Relaxed structures: amorphous Al70Ba30 oxynitride with 30% N

A learned potential made each cell by melting and quenching, and DFT then relaxed it at 0 K.

A cell of the glass, with its volume free (Al32Ba14N16O38), relaxed in r2SCAN+rVV10:
100
Lattice="11.3367 0 0 0 11.3367 0 0 0 11.3367" pbc="T T T"
Al 7.799 4.863 0.104
N 6.88 3.284 0.304
N 9.538 5.418 0.382
O 6.73 6.192 0.524
N 8.092 0.426 0.855
O 2.27 7.935 0.886
O 11.185 0.936 0.965
Al 9.807 11.14 1.016
Al 5.395 7.15 1.199
Ba 4.332 2.879 1.296
Al 7.724 2.139 1.422
Ba 8.645 7.999 1.43
O 4.097 5.976 1.572
O 0.467 3.564 1.661
Al 10.211 4.463 1.801
Ba 5.702 10.767 1.893
O 9.286 2.856 1.989
Ba 1.442 10.185 2.007
Al 10.968 2.113 2.258
Al 2.833 7.012 2.311
N 6.026 8.147 2.545
O 3.511 0.844 2.646
O 1.407 6.027 2.564
O 10.15 10.654 2.681
O 6.638 2.123 2.844
Ba 6.985 4.948 3.242
O 10.819 8.106 3.182
N 10.258 5.114 3.506
Al 0.056 6.531 3.625
N 3.201 7.942 3.804
Al 4.9 8.549 3.923
Ba 1.926 4.05 4.002
O 8.306 9.353 4
Al 10.083 9.468 3.977
Ba 8.447 0.848 4.139
N 10.88 2.123 4.138
Al 3.499 0.125 4.243
O 4.861 10.294 4.369
O 1.932 10.701 4.466
Al 10.074 3.832 4.785
O 4.86 4.817 4.752
O 8.265 6.538 4.992
Al 7.627 8.15 5.036
O 0.932 6.612 5.197
O 8.313 3.82 5.414
Al 2.396 7.618 5.382
O 5.813 7.862 5.366
O 3.855 1.191 5.616
N 10.596 9.873 5.699
Al 4.988 6.193 5.835
Al 0.164 1.916 5.858
Al 1.04 10.403 5.946
Ba 5.675 3.012 6.266
N 11.279 3.697 6.272
Al 8.011 5.394 6.326
N 3.47 6.755 6.624
O 8.269 0.393 6.71
O 2.038 8.969 6.665
N 1.077 0.711 6.83
N 7.935 8.74 6.794
Al 9.12 10.115 6.777
Ba 5.682 10.771 6.881
Ba 10.658 7.435 7.042
Al 2.817 1.183 7.059
N 6.38 5.882 7.06
Al 6.485 7.76 7.3
O 9.258 5.306 7.544
O 3.152 2.809 7.67
Ba 1.916 5.025 7.704
Al 10.311 3.878 7.822
Al 3.366 8.15 7.817
O 3.567 0.106 8.225
Al 8.933 0.894 8.264
O 10.002 2.226 8.346
N 5.168 8.57 8.314
O 9.671 10.528 8.519
O 5.56 3.083 8.97
O 11.045 4.809 9.192
Al 3.814 2.915 9.305
O 2.583 7.62 9.326
O 7.684 1.291 9.429
Ba 5.26 5.84 9.548
O 9.745 7.471 9.541
O 7.972 4.605 9.66
Ba 0.635 0.55 9.755
Al 9.564 5.68 9.755
Al 9.321 9.194 9.832
Al 7.072 2.957 9.853
Al 3.831 0.067 9.978
O 3.233 4.411 9.972
Al 5.819 9.22 9.975
N 7.605 9.403 10.291
O 3.29 1.687 10.441
N 5.478 10.987 10.481
Al 7.285 11.234 10.607
O 2.668 10.236 10.658
Al 3.028 8.518 10.779
O 4.808 8.157 11.099
O 10.281 9.904 11.167
Ba 1.297 5.527 11.269

A cell of the glass, with its volume free (Al32Ba13N16O37), relaxed in r2SCAN+rVV10:
98
Lattice="11.3946 0 0 0 11.3946 0 0 0 11.3946" pbc="T T T"
Al 2.368 5.644 0.473
N 0.579 6.14 0.541
O 0.658 1.592 0.603
O 2.38 3.862 0.749
Al 11.014 9.418 0.736
O 9.55 8.396 0.841
O 7.7 0.503 0.988
Al 6.974 5.031 1.05
Ba 2.861 10.022 1.121
O 7.962 6.55 1.432
O 5.107 8.731 1.541
N 7.745 3.489 1.644
O 5.418 5.462 1.705
N 2.966 6.666 1.976
Al 1.062 7.059 2.002
N 0.79 8.793 1.978
N 10.397 10.827 1.989
Al 0.168 0.893 2.137
Al 7.197 1.832 2.135
Al 4.783 7.04 2.169
Al 8.576 10.941 2.313
Al 8.661 7.956 2.423
Ba 10.155 4.637 2.454
O 5.476 1.76 2.617
N 7.672 9.419 2.772
Ba 2.406 3.014 3.112
N 1.51 11.391 3.076
O 11.116 2.263 3.183
Al 5.871 9.205 3.194
Al 0.346 9.958 3.234
O 8.205 0.929 3.379
N 0.806 6.188 3.655
Al 2.647 6.353 3.812
O 9.538 7.332 3.814
N 5.469 7.477 3.845
Ba 5.912 4.254 3.983
Al 5.211 0.932 4.186
N 5.23 10.518 4.316
Al 11.113 7.283 4.601
Al 2.163 0.262 4.721
N 3.129 4.861 4.747
O 3.558 1.38 4.805
O 0.295 9.028 4.872
Al 11.062 2.178 4.953
Al 8.121 1.039 5.133
O 2.837 7.643 5.131
O 6.464 1.712 5.225
Al 4.616 7.586 5.412
O 0.359 3.702 5.471
O 0.765 0.956 5.628
O 9.468 2.077 5.657
O 7.577 4.865 5.661
Al 1.363 5.131 5.71
Ba 7.758 8.577 5.723
O 2.676 10.299 5.723
Al 1.797 8.807 6.022
Al 4.475 10.341 6
O 0.118 6.474 6.183
O 8.269 11.065 6.223
Al 3.863 4.871 6.435
O 5.025 6.217 6.443
O 5.024 8.791 6.618
Al 6.445 5.209 6.917
Ba 9.633 4.457 6.974
O 5.195 3.863 7.138
Ba 10.588 10.64 7.242
Ba 2.414 2.105 7.334
N 2.327 4.928 7.306
O 4.535 11.39 7.428
N 9.677 8.07 7.69
Ba 6.487 1.658 7.767
Al 11.363 7.342 7.819
N 1.264 8.659 7.766
N 7.242 6.088 8.231
Al 8.494 7.305 8.793
O 2.02 11.381 8.798
O 8.194 3.314 9.023
Al 1.909 5.03 9.017
O 0.328 5.935 8.991
Ba 4.818 7.3 9.029
Al 3.784 11.154 9.02
Al 1.68 9.667 9.269
O 1.796 3.317 9.586
Al 7.768 4.934 9.568
O 3.488 9.544 9.794
O 4.811 0.773 10.024
O 7.576 8.245 10.114
O 3.054 5.729 10.221
N 9.178 6.068 10.176
Al 10.91 5.611 10.577
O 0.508 9.679 10.616
O 6.508 4.935 10.756
Ba 4.595 3.222 10.942
Ba 9.27 2.041 10.968
O 10.907 3.869 11.004
Al 1.085 3.07 11.178
Ba 6.288 10.185 11.202
Al 8.526 7.322 11.299

A cell of the glass, with its volume free (Al32Ba14N16O38), relaxed in r2SCAN+rVV10:
100
Lattice="11.535 0 0 0 11.535 0 0 0 11.535" pbc="T T T"
Al 9.369 2.602 0.122
Al 10.857 5.341 0.267
Al 1.874 5.493 0.472
O 9.855 4.084 0.947
Al 4.321 5.114 1.031
Al 6.802 5.293 0.975
N 0.542 6.532 0.982
N 5.601 3.745 1.05
Al 4.839 0.179 1.159
N 9.841 8.218 1.405
O 5.426 6.391 1.514
O 8.497 2.126 1.605
O 2.83 4.995 1.881
Ba 1.097 10.939 1.929
O 8.266 10.852 1.921
O 8.005 5.398 2.28
Al 11.403 7.556 2.317
O 3.706 10.892 2.286
N 5.918 0.887 2.528
Al 8.849 3.734 2.526
Al 8.966 9.377 2.481
Al 8.93 6.964 2.602
Al 7.859 0.837 2.659
Al 5.748 2.764 2.679
O 1.12 8.671 2.99
Ba 3.618 8.228 3.107
O 7.748 8.182 3.165
Ba 1.68 3.401 3.412
O 7.292 3.123 3.6
N 10.42 6.694 3.648
N 10.173 3.773 3.744
Al 4.639 11.475 3.766
O 11.508 0.952 3.913
O 4.633 3.402 3.904
O 9.957 9.82 3.873
Ba 6.02 5.825 4.309
N 8.845 0.948 4.407
O 3.467 1.05 4.526
Al 10.358 2.226 4.544
O 4.966 9.967 4.61
Al 10.343 11.306 4.611
Al 9.898 5.306 4.686
Al 7.53 2.053 5.081
Ba 7.454 9.753 5.232
O 5.998 1.217 5.343
Al 4.548 2.268 5.262
N 8.24 5.521 5.52
O 3.623 6.876 5.5
Ba 0.033 8.161 5.55
N 1.824 4.333 5.704
O 11.062 2.603 6.121
O 11.063 10.872 6.137
Al 3.023 5.472 6.3
Ba 1.755 1.164 6.409
O 10.734 5.548 6.399
Al 0.299 4.143 6.632
O 5.717 4.487 6.557
O 7.87 2.692 6.663
Al 7.459 4.411 6.762
O 4.081 2.447 6.955
Al 9.109 6.197 7.004
O 9.242 7.948 7.095
Ba 4.29 8.929 7.173
O 6.801 9.546 7.728
Al 4.742 3.82 7.867
Al 11.037 10.599 7.872
Ba 5.89 0.705 7.994
O 3.541 5.136 7.995
O 0.84 9.412 8.197
Ba 9.805 2.029 8.32
N 8.18 5.145 8.309
Al 8.435 9.058 8.268
O 0.383 3.785 8.378
O 0.572 0.362 8.58
N 3.542 11.141 8.625
N 9.43 10.557 8.654
Al 1.825 10.634 9.026
O 1.48 6.42 9.285
O 4.166 7.633 9.263
N 5.601 3.315 9.402
Al 3.204 6.235 9.378
Al 0.319 5.143 9.464
Al 7.257 4.145 9.718
O 8.366 8.043 9.725
Al 8.608 6.275 9.814
N 10.339 5.868 10.134
O 8.211 2.729 10.327
Ba 1.388 1.975 10.411
Ba 11.248 8.291 10.454
Al 3.79 11.235 10.451
Ba 5.962 8.066 10.826
O 2.044 10.699 10.826
N 7.292 5.586 10.86
Ba 8.476 11.156 10.934
O 3.431 5.511 11.035
Al 5.105 2.755 11.056
O 0.818 4.359 11.099
O 10.513 1.404 11.155
N 4.052 1.343 11.418
O 5.2 10.542 11.367

A cell of the glass, with its volume free (Al33Ba14N17O38), relaxed in r2SCAN+rVV10:
102
Lattice="11.4826 0 0 0 11.4826 0 0 0 11.4826" pbc="T T T"
Al 10.139 7.783 0.063
O 10.019 5.978 0.22
N 2.375 5.337 0.289
O 5.657 7.692 0.342
Al 7.801 11.409 0.345
Ba 1.181 2.647 0.378
O 6.547 1.16 0.518
O 7.405 5.258 0.481
O 8.416 8.032 0.695
O 2.886 10.355 0.823
Ba 2.736 7.966 1.103
N 11.445 8.299 1.214
Al 8.478 6.287 1.415
Al 4.152 2.535 1.788
O 1.06 0.47 1.92
O 7.416 10.926 2.082
Al 2.682 5.203 2.195
Al 6.295 1.004 2.305
Al 11.326 6.814 2.305
Al 2.719 11.276 2.297
N 4.417 0.697 2.372
N 5.77 3.159 2.427
N 2.711 3.38 2.535
Ba 5.783 8.647 2.608
O 11.336 2.945 2.719
O 7.088 6.131 2.804
N 9.643 6.563 2.812
Al 5.722 4.944 2.881
N 4.239 6.062 2.874
Ba 9.498 9.74 2.997
Al 11.467 1.204 3.077
N 1.307 6.131 3.082
Ba 8.781 3.307 3.4
O 9.998 0.618 3.694
Al 1.377 3.194 3.729
Al 8.324 6.685 3.995
N 2.774 10.72 4.07
Al 4.488 0.034 4.241
N 6.663 1.337 4.185
Al 5.266 2.629 4.309
O 1.041 1.567 4.464
O 7.775 8.325 4.468
Al 4.324 5.936 4.735
N 5.451 4.395 4.904
Al 1.307 5.764 4.884
Al 2.332 0.662 5.24
O 1.314 4.063 5.215
N 8.438 5.437 5.242
N 5.6 10.205 5.212
Al 7.051 11.406 5.201
N 3.985 1.545 5.261
Ba 1.7 8.798 5.513
O 2.862 6.362 5.609
O 5.699 6.899 5.559
Al 6.493 8.527 5.657
O 11.432 6.399 5.799
Al 6.765 5.225 5.905
O 8.444 11.024 6.092
Ba 10.366 1.15 6.254
Al 9.913 5.679 6.275
O 1.452 0.105 6.675
O 10.033 3.999 6.953
Al 5.049 10.089 7.142
O 6.352 8.854 7.357
O 3.544 9.167 7.513
Ba 4.767 2.378 7.577
Ba 1.087 3.702 7.73
N 7.058 4.805 7.665
O 9.512 6.815 7.703
O 0.713 8.44 7.9
Al 8.613 3.769 7.98
O 5.464 11.475 8.094
Ba 4.686 6.726 8.189
Al 1.528 0.469 8.404
Ba 8.228 10.302 8.543
O 8.699 2.128 8.597
Al 8.015 6.185 8.602
Al 10.931 7.477 8.612
Al 2.198 8.983 8.69
O 11.332 0.948 8.847
O 2.594 1.795 8.757
O 2.801 4.836 9.215
O 8.908 4.852 9.41
O 2.005 10.566 9.381
O 0.156 5.961 9.471
N 7.063 7.208 9.696
Al 9.985 1.662 9.804
O 2.522 7.667 9.829
O 10.221 8.419 9.921
Al 1.861 6.057 10.139
O 10.737 3.252 10.339
Al 10.362 4.951 10.332
O 5.171 5.022 10.397
Ba 4.398 0.044 10.631
Ba 7.005 3.135 10.741
Al 3.623 4.363 10.781
O 6.974 10.158 10.839
Al 6.244 6.193 11.036
Al 7.083 8.452 11.012
N 9.339 0.512 11.057
Ba 0.241 10.533 11.269
O 3.918 2.739 11.465

A cell of the glass, with its volume free (Al32Ba14N16O38), relaxed in r2SCAN+rVV10:
100
Lattice="11.4474 0 0 0 11.4474 0 0 0 11.4474" pbc="T T T"
Al 9.81 9.278 0.094
Al 4.576 8.445 0.238
Al 7.416 10.439 0.16
O 3.322 0.552 0.405
N 6.131 0.229 0.536
Al 3.264 2.278 0.61
O 7.093 3.235 0.62
Al 8.135 4.813 0.967
N 11.368 9.487 1.009
N 1.609 2.837 1.102
O 7.209 6.287 1.261
Al 7.232 8.016 1.331
O 8.421 9.316 1.258
Al 6.183 1.876 1.397
Ba 10.412 2.463 1.59
Ba 4.629 5.415 1.735
N 4.419 2.648 2.035
O 4.35 8.545 1.973
O 9.122 4.544 2.372
Al 2.321 3.05 2.771
Al 11.318 9.953 2.789
Ba 3.74 11.056 2.807
O 6.907 8.242 3.05
O 6.729 1.752 3.095
O 10.818 0.269 3.197
Al 5.232 8.265 3.487
O 1.489 9.998 3.595
Al 5.363 2.803 3.697
N 2.173 4.552 3.716
O 2.013 1.52 3.806
Ba 8.857 6.67 3.764
O 10.498 8.755 3.9
O 5.968 4.447 4.082
O 4.572 6.797 4.106
Ba 1.952 7.035 4.197
Al 0.279 1.223 4.393
Ba 7.591 10.65 4.374
Ba 8.466 3.184 4.497
O 5.052 9.589 4.54
O 11.222 2.891 4.667
Al 1.212 3.916 5.148
N 4.704 2.214 5.245
Al 5.457 5.745 5.199
Al 3.067 1.372 5.328
Al 1.568 10.432 5.307
Al 10.579 8.654 5.671
N 3.177 11.104 5.808
N 0.379 0.29 6.007
O 8.798 1.187 6.029
O 6.83 6.522 5.991
O 0.925 8.927 6.038
O 2.277 2.785 6.116
O 9.52 9.945 6.21
Al 4.654 10.003 6.244
Al 3.911 3.468 6.305
O 4.11 5.244 6.391
N 9.93 7.12 6.415
Al 10.045 0.115 6.517
N 0.942 5.09 6.504
O 8.579 4.468 6.6
O 6.325 10.457 6.716
Al 8.344 6.154 6.918
Al 11.355 6.359 7.391
Ba 6.458 1.39 7.475
Al 2.408 5.69 7.485
Al 1.975 8.744 7.538
Ba 10.354 3.19 7.57
N 3.867 8.908 7.551
Al 0.848 0.21 7.895
O 4.239 2.856 7.941
N 1.469 7.14 8.094
O 10.427 0.385 8.273
Ba 8.26 9.238 8.292
O 8.024 6.673 8.594
O 1.602 1.608 8.705
N 1.61 10.178 8.698
Ba 5.349 6.931 8.771
Al 3.334 1.654 8.921
O 3.229 5.13 8.947
O 10.691 5.611 8.867
Al 3.504 10.164 8.879
N 4.435 0.273 9.128
Al 4.428 3.942 9.332
O 8.169 2.063 9.401
O 6.088 4.21 9.589
Al 9.434 0.863 9.817
Al 9.293 6.21 9.803
Ba 0.872 3.811 10.239
Al 7.585 3.516 10.262
O 3.591 2.806 10.389
O 9.767 7.784 10.547
N 8.894 10.699 10.537
O 10.66 1.816 10.623
Ba 1.267 7.721 10.617
O 3.877 9.684 10.665
N 8.857 4.736 10.768
Al 4.658 11.365 10.909
O 4.011 6.918 11.141
Ba 0.957 0.011 11.157
O 6.339 8.799 11.418

A cell of the glass, with its volume free (Al32Ba14N16O38), relaxed in r2SCAN+rVV10:
100
Lattice="11.3903 0 0 0 11.3903 0 0 0 11.3903" pbc="T T T"
O 7.319 1.575 0.133
Ba 9.436 4.138 0.05
Ba 6.377 7.863 0.443
N 1.986 2.734 0.499
Al 0.663 1.497 0.644
Al 7.652 11.177 0.57
N 1.415 7.627 0.749
N 9.625 7.626 0.661
O 4.076 8.58 0.916
O 4.677 2.156 1.04
O 6.802 4.038 1.207
Al 1.607 4.429 1.191
Al 11.257 6.881 1.231
O 6.357 10.316 1.296
O 10.559 2.17 1.375
Al 6.357 2.362 1.434
O 0.016 5.135 1.376
Ba 11.146 9.902 1.55
O 8.892 11.267 1.791
Al 3.269 2.692 1.938
Ba 4.003 11.022 1.855
O 1.347 0.472 1.972
Al 9.05 7.324 2.342
O 8.557 5.665 2.353
Al 9.764 1.161 2.558
N 2.659 4.355 2.67
Al 6.922 5.068 2.653
O 5.723 6.315 2.665
Ba 3.342 6.888 2.766
O 10.85 7.357 2.946
O 6.666 1.699 3.034
O 8.167 8.256 3.467
N 3.094 1.804 3.605
N 10.803 0.233 3.796
Al 1.273 0.99 3.751
O 9.16 2.282 3.829
Ba 10.338 4.658 3.849
Ba 7.004 10.63 3.943
O 7.093 4.207 4.218
Al 2.341 3.415 4.266
Al 7.461 2.492 4.417
O 4.458 10.73 4.533
N 0.623 2.697 4.615
Al 0.014 7.584 4.603
Al 10.49 1.719 4.988
O 1.549 6.816 4.972
Al 3.727 0.864 5.094
Al 8.49 7.922 5.174
O 0.231 9.206 5.176
Al 10.361 10.462 5.224
O 1.939 0.247 5.403
O 9.966 6.936 5.425
O 8.883 9.571 5.695
Ba 5.367 5.452 5.766
N 2.696 4.078 5.971
Ba 2.968 9.251 5.976
N 7.477 1.662 6.086
O 7.276 7.187 6.17
O 10.026 3.042 6.347
Al 1.983 5.715 6.34
N 10.482 0.444 6.451
Al 0.484 3.427 6.453
N 4.283 1.626 6.707
Al 0.914 0.475 6.889
O 0.373 5.168 6.882
Al 9.076 1.591 7.07
Al 6.056 2.196 7.181
Al 2.961 2.798 7.328
O 3.106 6.758 7.251
Ba 8.743 5.297 7.406
O 6.251 3.956 7.543
N 1.12 2.134 7.662
Ba 11.378 7.983 7.689
O 1.495 10.607 8.031
Ba 7.149 8.986 8.091
O 4.474 9.158 8.076
Al 3.99 7.546 8.625
O 6.254 1.52 8.85
N 9.313 1.6 8.927
O 3.211 3.26 9.04
O 8.825 7.345 9.027
Ba 4.066 0.137 9.107
Al 11.193 2.025 9.117
O 5.342 6.79 9.42
O 2.606 7.721 9.748
Al 0.936 10.509 9.744
Al 7.675 1.153 9.765
N 10.775 9.492 9.788
O 0.173 3.537 9.895
O 11.25 6.613 9.942
Al 9.847 11.114 9.86
Ba 5.339 4.292 9.989
Al 1.917 3.526 10.201
N 8.085 10.783 10.223
Al 9.951 7.856 10.279
N 0.097 0.659 10.408
Al 1.468 6.627 10.552
O 2.316 10.278 10.824
O 2.255 5.127 10.971
Al 2.689 8.648 11.314
